Relaxed surfaces of Nb2Zr2AsC3 (P63/mmc)

Miller indices refer to the conventional cell with roughly a = 3.3 Å, c = 23.0 Å. A slab's termination, or an adsorbate's site, needn't be the most stable one. Unless it was free, the lattice is the bulk crystal's, which may come from another functional.

A (0001) slab with As beyond the crystal's formula (As3C6Nb4Zr4), relaxed in PBEsol:
17
Lattice="3.2787 0 0 -1.6394 2.8394 0 0 0 37.9066" pbc="T T F"
As 1.639 0.946 7.395
Nb 0 0 9.365
C 0 1.893 10.48
Zr 1.639 0.946 11.926
C 0 0 13.223
Zr 0 1.893 14.576
C 1.639 0.946 15.972
Nb 0 0 17.088
As 0 1.893 18.953
Nb 0 0 20.818
C 1.639 0.946 21.935
Zr 0 1.893 23.331
C 0 0 24.684
Zr 1.639 0.946 25.98
C 0 1.893 27.426
Nb 0 0 28.541
As 1.639 0.946 30.512
